Relaxed surfaces of Ni2GaSi (P-6m2)

Miller indices refer to the conventional cell with roughly a = 4.9 Å, c = 7.6 Å. A slab's termination, or an adsorbate's site, needn't be the most stable one. Unless it was free, the lattice is the bulk crystal's, which may come from another functional.

A (0001) slab (6 Ga, 12 Ni and 6 Si atoms), relaxed in r2SCAN with the first 12 atoms held:
24
Lattice="4.8973 0 0 -2.4486 4.2411 0 0 0 27.2851" pbc="T T F"
Ga 0 0 5.571
Ni -1.222 2.122 5.896
Ni 1.222 2.122 5.896
Ni 0 4.239 5.896
Si 2.449 1.414 7.644
Si 0 2.827 7.655
Ga 0 0 9.545
Ni 2.449 0.011 9.492
Ni 1.234 2.115 9.492
Ni 3.663 2.115 9.492
Si 2.449 1.414 11.444
Ga 0 2.827 11.444
Ga 0 0 13.349
Ni 2.449 0.009 13.407
Ni 1.232 2.116 13.407
Ni 3.665 2.116 13.407
Si 2.449 1.414 15.243
Si 0 2.827 15.249
Ni 2.449 0.008 17.077
Ni 1.231 2.117 17.077
Ni 3.666 2.117 17.077
Ga 0 0 17.237
Si 2.449 1.414 19.014
Ga 0 2.827 19.125

A (0001) slab with H added as an adsorbate (18 Ga, 1 H, 36 Ni and 18 Si atoms), relaxed in r2SCAN with the first 36 atoms held:
73
Lattice="0 8.4823 0 -7.3459 4.2411 0 0 0 27.2851" pbc="T T F"
Ga -4.897 2.827 5.665
Ga 0 2.827 5.665
Ga -2.449 7.069 5.665
Si -2.449 1.414 5.776
Si -4.897 5.655 5.776
Si 0 5.655 5.776
Ga 0 0 7.553
Ga -2.449 4.241 7.553
Ga -4.897 8.482 7.553
Ni -3.666 2.117 7.712
Ni -1.231 2.117 7.712
Ni -4.897 4.249 7.712
Ni 0 4.249 7.712
Ni -6.115 6.358 7.712
Ni -3.679 6.358 7.712
Ni -1.218 6.358 7.712
Ni -2.449 8.49 7.712
Ni -6.128 10.599 7.712
Si -2.449 1.414 9.541
Si -4.897 2.827 9.541
Si 0 2.827 9.541
Si -4.897 5.655 9.541
Si 0 5.655 9.541
Si -2.449 7.069 9.541
Ga 0 0 11.444
Ni -3.663 2.115 11.39
Ni -1.234 2.115 11.39
Ga -2.449 4.241 11.444
Ni -4.897 4.252 11.39
Ni 0 4.252 11.39
Ni -6.112 6.356 11.39
Ni -3.682 6.356 11.39
Ni -1.215 6.356 11.39
Ga -4.897 8.482 11.444
Ni -2.449 8.493 11.39
Ni -6.131 10.597 11.39
Si -4.896 5.654 13.348
Si 0 5.656 13.348
Si -2.45 9.895 13.348
Ga -4.897 2.827 13.358
Ga 0 2.827 13.35
Ga -2.449 7.069 13.358
Ni -3.659 2.117 15.315
Ni -1.233 2.116 15.3
Ga -2.452 4.243 15.277
Ni -4.901 4.255 15.315
Ni 0 4.251 15.3
Ni -6.113 6.357 15.3
Ni -3.687 6.358 15.315
Ni -1.214 6.352 15.315
Ga -4.894 8.484 15.277
Ni -2.445 8.496 15.315
Ga 0 8.479 15.277
Ni -6.132 10.593 15.315
Si -4.897 2.827 17.139
Si 0 2.827 17.132
Si -2.449 7.069 17.139
Si -2.425 1.428 17.159
Si 0 5.627 17.159
Si -4.921 5.669 17.159
Ni -3.668 2.131 18.896
Ni -4.909 4.24 18.896
Ni -3.678 6.372 18.896
Ni -1.231 6.352 18.896
Ni -2.437 8.481 18.896
Ni -6.115 10.593 18.896
Ni -1.215 2.126 18.954
Ni 0 4.23 18.954
Ni -6.131 6.367 18.954
Ga -2.472 4.254 19.223
Ga -4.874 8.496 19.223
Ga 0 8.456 19.223
H 0 2.827 19.908

A (0001) slab with H added as an adsorbate (18 Ga, 1 H, 36 Ni and 18 Si atoms), relaxed in r2SCAN with the first 36 atoms held:
73
Lattice="0 8.4823 0 -7.3459 4.2411 0 0 0 27.2851" pbc="T T F"
Ga 0 0 5.571
Ga -2.449 4.241 5.571
Ga -4.897 8.482 5.571
Ni -3.675 2.122 5.896
Ni -1.222 2.122 5.896
Ni -4.897 4.239 5.896
Ni 0 4.239 5.896
Ni -6.124 6.363 5.896
Ni -3.671 6.363 5.896
Ni -1.226 6.363 5.896
Ni -2.449 8.48 5.896
Ni -6.12 10.604 5.896
Si -2.449 1.414 7.644
Si -4.897 5.655 7.644
Si 0 5.655 7.644
Si -4.897 2.827 7.655
Si 0 2.827 7.655
Si -2.449 7.069 7.655
Ga 0 0 9.545
Ni -3.663 2.115 9.492
Ni -1.234 2.115 9.492
Ga -2.449 4.241 9.545
Ni -4.897 4.252 9.492
Ni 0 4.252 9.492
Ni -6.112 6.356 9.492
Ni -3.682 6.356 9.492
Ni -1.215 6.356 9.492
Ga -4.897 8.482 9.545
Ni -2.449 8.493 9.492
Ni -6.131 10.597 9.492
Si -2.449 1.414 11.444
Ga -4.897 2.827 11.444
Ga 0 2.827 11.444
Si -4.897 5.655 11.444
Si 0 5.655 11.444
Ga -2.449 7.069 11.444
Ga -2.445 4.24 13.349
Ga -4.897 8.486 13.349
Ga -0.003 8.481 13.348
Ni -3.664 2.128 13.398
Ni -1.221 2.11 13.398
Ni -4.896 4.257 13.431
Ni -6.107 6.354 13.431
Ni -3.686 6.354 13.43
Ni -1.226 6.351 13.398
Ni -7.335 8.486 13.398
Ni -2.459 8.486 13.398
Ni -6.129 10.611 13.398
Si -2.447 1.414 15.204
Si 0.001 5.656 15.204
Si -4.896 2.874 15.265
Si -4.895 5.656 15.319
Si -7.305 7.046 15.265
Si -2.487 7.046 15.265
Ni -1.257 2.133 17.026
Ni -0.025 4.265 17.026
Ni -1.189 6.374 17.027
Ni -2.42 8.506 17.027
Ni -6.127 10.569 17.026
Ni -3.665 10.569 17.026
Ga -7.336 4.247 17.228
Ni -4.896 4.225 17.209
Ga -2.455 4.247 17.228
Ni -6.135 6.371 17.209
Ni -3.657 6.371 17.207
Ga -4.896 8.474 17.228
Si -2.448 1.414 19.017
Si -4.895 5.656 18.982
Si 0 5.656 19.017
Ga -0.209 2.95 19.09
Ga -2.241 7.189 19.092
Ga -4.896 11.067 19.09
H -4.898 5.654 20.473

A (0001) slab with Cl added as an adsorbate (1 Cl, 18 Ga, 36 Ni and 18 Si atoms), relaxed in r2SCAN with the first 36 atoms held:
73
Lattice="0 8.4823 0 -7.3459 4.2411 0 0 0 27.2851" pbc="T T F"
Ga -4.897 2.827 5.665
Ga 0 2.827 5.665
Ga -2.449 7.069 5.665
Si -2.449 1.414 5.776
Si -4.897 5.655 5.776
Si 0 5.655 5.776
Ga 0 0 7.553
Ga -2.449 4.241 7.553
Ga -4.897 8.482 7.553
Ni -3.666 2.117 7.712
Ni -1.231 2.117 7.712
Ni -4.897 4.249 7.712
Ni 0 4.249 7.712
Ni -6.115 6.358 7.712
Ni -3.679 6.358 7.712
Ni -1.218 6.358 7.712
Ni -2.449 8.49 7.712
Ni -6.128 10.599 7.712
Si -2.449 1.414 9.541
Si -4.897 2.827 9.541
Si 0 2.827 9.541
Si -4.897 5.655 9.541
Si 0 5.655 9.541
Si -2.449 7.069 9.541
Ga 0 0 11.444
Ni -3.663 2.115 11.39
Ni -1.234 2.115 11.39
Ga -2.449 4.241 11.444
Ni -4.897 4.252 11.39
Ni 0 4.252 11.39
Ni -6.112 6.356 11.39
Ni -3.682 6.356 11.39
Ni -1.215 6.356 11.39
Ga -4.897 8.482 11.444
Ni -2.449 8.493 11.39
Ni -6.131 10.597 11.39
Si -2.447 1.415 13.346
Ga 0 2.827 13.346
Si -4.899 5.656 13.346
Si 0 5.653 13.346
Ga -4.897 2.827 13.362
Ga -2.449 7.069 13.362
Ni -3.652 2.124 15.325
Ni -1.23 2.117 15.296
Ga -2.454 4.244 15.275
Ni 0 4.247 15.296
Ni -4.91 4.258 15.325
Ni -1.217 6.342 15.325
Ni -6.116 6.359 15.296
Ni -3.694 6.365 15.325
Ga -4.892 8.485 15.275
Ni -2.436 8.499 15.325
Ga 0 8.476 15.275
Ni -6.129 10.584 15.325
Si -4.897 2.827 17.142
Si 0 2.827 17.14
Si -2.449 7.069 17.142
Si -2.402 1.44 17.17
Si 0 5.601 17.17
Si -4.944 5.682 17.17
Ni -3.667 2.14 18.898
Ni -4.917 4.236 18.898
Ni -1.238 6.347 18.898
Ni -3.679 6.381 18.898
Ni -2.429 8.478 18.898
Ni -6.108 10.588 18.898
Ni -1.221 2.123 18.954
Ni 0 4.237 18.954
Ni -6.125 6.364 18.954
Ga -2.501 4.271 19.18
Ga 0 8.422 19.18
Ga -4.845 8.512 19.18
Cl 0 2.827 20.846

A (0001) slab with Cl added as an adsorbate (1 Cl, 18 Ga, 36 Ni and 18 Si atoms), relaxed in r2SCAN with the first 36 atoms held:
73
Lattice="0 8.4823 0 -7.3459 4.2411 0 0 0 27.2851" pbc="T T F"
Ga 0 0 5.571
Ga -2.449 4.241 5.571
Ga -4.897 8.482 5.571
Ni -3.675 2.122 5.896
Ni -1.222 2.122 5.896
Ni -4.897 4.239 5.896
Ni 0 4.239 5.896
Ni -6.124 6.363 5.896
Ni -3.671 6.363 5.896
Ni -1.226 6.363 5.896
Ni -2.449 8.48 5.896
Ni -6.12 10.604 5.896
Si -2.449 1.414 7.644
Si -4.897 5.655 7.644
Si 0 5.655 7.644
Si -4.897 2.827 7.655
Si 0 2.827 7.655
Si -2.449 7.069 7.655
Ga 0 0 9.545
Ni -3.663 2.115 9.492
Ni -1.234 2.115 9.492
Ga -2.449 4.241 9.545
Ni -4.897 4.252 9.492
Ni 0 4.252 9.492
Ni -6.112 6.356 9.492
Ni -3.682 6.356 9.492
Ni -1.215 6.356 9.492
Ga -4.897 8.482 9.545
Ni -2.449 8.493 9.492
Ni -6.131 10.597 9.492
Si -2.449 1.414 11.444
Ga -4.897 2.827 11.444
Ga 0 2.827 11.444
Si -4.897 5.655 11.444
Si 0 5.655 11.444
Ga -2.449 7.069 11.444
Ga -2.453 4.243 13.35
Ga -4.894 8.484 13.348
Ga -0.001 8.477 13.35
Ni -3.651 2.122 13.394
Ni -1.222 2.122 13.435
Ni -0.001 4.237 13.437
Ni -4.911 4.26 13.394
Ni -1.215 6.34 13.394
Ni -6.126 6.363 13.437
Ni -3.697 6.363 13.394
Ni -2.436 8.501 13.394
Ni -6.132 10.581 13.394
Si -2.449 7.067 15.195
Si -4.899 11.309 15.195
Si -2.397 1.443 15.259
Si -0.001 5.594 15.26
Si -4.952 5.685 15.26
Si -0.001 2.827 15.35
Ni -4.871 4.229 17.013
Ni -3.651 6.342 17.011
Ni -1.221 6.39 17.014
Ni -2.478 8.47 17.012
Ni -6.127 10.631 17.012
Ni -3.698 10.583 17.012
Ni -1.254 2.103 17.243
Ga -2.442 4.235 17.25
Ni -0.001 4.273 17.244
Ni -6.094 6.344 17.244
Ga -0.001 0.008 17.25
Ga -4.906 8.477 17.251
Si -4.682 5.529 18.961
Si -0.001 5.904 18.962
Si -2.666 9.77 18.961
Ga -2.451 7.067 19.125
Ga -4.899 11.308 19.125
Ga -0.002 2.826 19.173
Cl 0.001 2.825 21.322

A (0001) slab with Cl added as an adsorbate (1 Cl, 18 Ga, 36 Ni and 18 Si atoms), relaxed in r2SCAN with the first 36 atoms held:
73
Lattice="0 8.4823 0 -7.3459 4.2411 0 0 0 27.2851" pbc="T T F"
Ga 0 0 5.571
Ga -2.449 4.241 5.571
Ga -4.897 8.482 5.571
Ni -3.675 2.122 5.896
Ni -1.222 2.122 5.896
Ni -4.897 4.239 5.896
Ni 0 4.239 5.896
Ni -6.124 6.363 5.896
Ni -3.671 6.363 5.896
Ni -1.226 6.363 5.896
Ni -2.449 8.48 5.896
Ni -6.12 10.604 5.896
Si -2.449 1.414 7.644
Si -4.897 5.655 7.644
Si 0 5.655 7.644
Si -4.897 2.827 7.655
Si 0 2.827 7.655
Si -2.449 7.069 7.655
Ga 0 0 9.545
Ni -3.663 2.115 9.492
Ni -1.234 2.115 9.492
Ga -2.449 4.241 9.545
Ni -4.897 4.252 9.492
Ni 0 4.252 9.492
Ni -6.112 6.356 9.492
Ni -3.682 6.356 9.492
Ni -1.215 6.356 9.492
Ga -4.897 8.482 9.545
Ni -2.449 8.493 9.492
Ni -6.131 10.597 9.492
Si -2.449 1.414 11.444
Ga -4.897 2.827 11.444
Ga 0 2.827 11.444
Si -4.897 5.655 11.444
Si 0 5.655 11.444
Ga -2.449 7.069 11.444
Ga -4.895 8.482 13.346
Ga -7.345 12.721 13.346
Ni -3.663 2.116 13.401
Ni -1.23 2.115 13.414
Ni -4.894 4.25 13.416
Ga -2.447 4.24 13.351
Ni -6.112 6.356 13.392
Ni -3.679 6.355 13.416
Ni -1.215 6.355 13.401
Ni -7.344 8.489 13.414
Ni -2.446 8.492 13.399
Ni -6.128 10.596 13.399
Si -4.926 5.671 15.246
Si -2.455 7.106 15.247
Si -7.312 9.906 15.243
Si -2.441 9.862 15.243
Si -4.933 11.296 15.247
Si -7.323 7.055 15.255
Ni -3.669 2.119 17.011
Ni -1.221 6.36 17.011
Ni -1.226 2.109 17.079
Ga -2.452 4.243 17.091
Ni -4.921 4.252 17.077
Ni -6.116 6.358 17.108
Ni -3.694 6.377 17.076
Ni -7.336 8.49 17.079
Ni -2.453 8.49 17.149
Ni -6.13 10.603 17.149
Ga -0.004 0.01 17.268
Ga -4.908 8.48 17.268
Si -4.529 5.443 19.035
Si -0.077 5.702 19.027
Si -2.528 9.939 19.027
Ga -4.769 2.802 19.139
Ga -2.363 6.971 19.139
Ga -0.47 3.099 19.171
Cl -6.005 6.294 20.513

A (0001) slab (18 Ga, 36 Ni and 18 Si atoms), relaxed in r2SCAN with the first 36 atoms held:
72
Lattice="0 8.4823 0 -7.3459 4.2411 0 0 0 27.2851" pbc="T T F"
Ga 0 0 5.571
Ga -2.449 4.241 5.571
Ga -4.897 8.482 5.571
Ni -3.675 2.122 5.896
Ni -1.222 2.122 5.896
Ni -4.897 4.239 5.896
Ni 0 4.239 5.896
Ni -6.124 6.363 5.896
Ni -3.671 6.363 5.896
Ni -1.226 6.363 5.896
Ni -2.449 8.48 5.896
Ni -6.12 10.604 5.896
Si -2.449 1.414 7.644
Si -4.897 5.655 7.644
Si 0 5.655 7.644
Si -4.897 2.827 7.655
Si 0 2.827 7.655
Si -2.449 7.069 7.655
Ga 0 0 9.545
Ni -3.663 2.115 9.492
Ni -1.234 2.115 9.492
Ga -2.449 4.241 9.545
Ni -4.897 4.252 9.492
Ni 0 4.252 9.492
Ni -6.112 6.356 9.492
Ni -3.682 6.356 9.492
Ni -1.215 6.356 9.492
Ga -4.897 8.482 9.545
Ni -2.449 8.493 9.492
Ni -6.131 10.597 9.492
Si -2.449 1.414 11.444
Ga -4.897 2.827 11.444
Ga 0 2.827 11.444
Si -4.897 5.655 11.444
Si 0 5.655 11.444
Ga -2.449 7.069 11.444
Ga 0 0 13.35
Ga -2.448 4.241 13.35
Ga -4.897 8.482 13.35
Ni -3.665 2.116 13.409
Ni -1.232 2.116 13.41
Ni -4.897 4.25 13.41
Ni 0 4.25 13.411
Ni -6.114 6.357 13.41
Ni -3.681 6.357 13.41
Ni -1.216 6.357 13.409
Ni -2.448 8.491 13.41
Ni -6.129 10.598 13.41
Si -4.898 5.655 15.25
Si -2.448 1.414 15.25
Si -4.897 2.827 15.257
Si 0 2.827 15.258
Si 0 5.655 15.25
Si -2.448 7.068 15.257
Ni -3.666 2.117 17.085
Ni -1.231 2.116 17.086
Ni -4.897 4.249 17.085
Ni 0 4.249 17.086
Ni -6.114 6.358 17.086
Ni -3.679 6.358 17.085
Ni -1.217 6.358 17.086
Ni -2.447 8.49 17.085
Ni -6.127 10.598 17.086
Ga -7.345 4.241 17.252
Ga -2.449 4.242 17.251
Ga -4.896 8.483 17.25
Si -4.899 5.656 19.024
Si 0 5.653 19.025
Si -2.449 9.895 19.024
Ga -4.895 2.827 19.137
Ga 0.001 2.828 19.138
Ga -2.447 7.07 19.137
